Orthorhombic BaCaV2Ni2Sb4 from first principles

This crystal was derived from BaVNiP2 (I-4m2; itself a constructed crystal) by replacing P by Sb, then replacing 50% of the Ba by Ca in an ordered pattern.

r2SCAN: meta-GGA DFT (our DFT code), gave the structure
PBEsol: plane-wave DFT (our DFT code), relaxed for itself
PET-OMat-S: machine-learned potential, relaxed for itself

Computing times, on virtual CPUs of a shared AMD EPYC server
Method | k-points | One run
r2SCAN (our DFT code) | 6×6×6 | 4.5 min on 2 CPUs
PBEsol (our DFT code) | 6×6×6 | 4 min on 1 CPU
mBEEF (VASP) | 6×6×6 | not given
r2SCAN+rVV10 (our DFT code) | 6×6×6 | 2.2 min on 2 CPUs
PET-OMat-S | n/a | under 1 s on 1 CPU
PBEsol+DMFT (w2dynamics) | 6×6×6 | not given
One run is the wall time to compute the 10-atom cell from scratch, at fixed geometry with those k-points, plus any analysis of its bands, orbitals and charges, which differs between methods. DMFT's k-points and times are for primitive cells, which can have fewer atoms, and one run covers its bands and all the iterations of its loop.

r2SCAN tends to overstate a metal's moments. The spins were started parallel, and another order may lie lower.

The crystal is orthorhombic (C222). Its primitive cell in POSCAR format:
BaCaV2Ni2Sb4
1.0
6.0566 0 0
0 0 -6.0701
-3.0283 6.4895 0
Sb V Ni Ca Ba
4 2 2 1 1
Direct
0.6349 0 0.2698
0.1377 0.5 0.2754
0.8623 0.5 0.7246
0.3651 0 0.7302
0 0.2462 0.5
0.5 0.7538 0.5
0.5 0.2463 0.5
0 0.7537 0.5
0 0 0
0.5 0.5 0

Property | r2SCAN | PBEsol | PET-OMat-S
Formation energy (eV/atom) | −0.483 | −0.366 | −0.352
Spin moment per atom (μB) | 0.31 | 0.24 | n/a
Volume per atom (Å³) | 23.86 | 22.64 | 23.73
Bulk modulus (GPa) | n/a | 58 | 51

It has no band gap in r2SCAN, and the states at the Fermi level are mainly V d and Ni d. The hybrid HSE06 in our DFT code has no result, as its electronic state failed the program's own checks. The hybrid HSEsol in our DFT code has no result, as its electronic state failed the program's own checks. Dynamical mean-field theory (PBEsol+DMFT in w2dynamics; U = 8.5 eV and J = 0.93 eV on Ni d; U = 4.9 eV and J = 0.64 eV on V d; a static U of 2 eV on Sb p) describes the paramagnet at 600 K. Such results depend on U and J, and some true Mott insulators stay metals. The paramagnet is a metal whose quasiparticles are damped, so its mass enhancement is rough. It has a mass enhancement of 3.0 and unscreened d moments of up to 1.7 μB.

At 0 K, r2SCAN finds no imaginary vibration at the zone centre. Its r2SCAN energy of mixing from BaVNiSb2 and CaVNiSb2 in the I-4m2 structure is +20 meV/atom.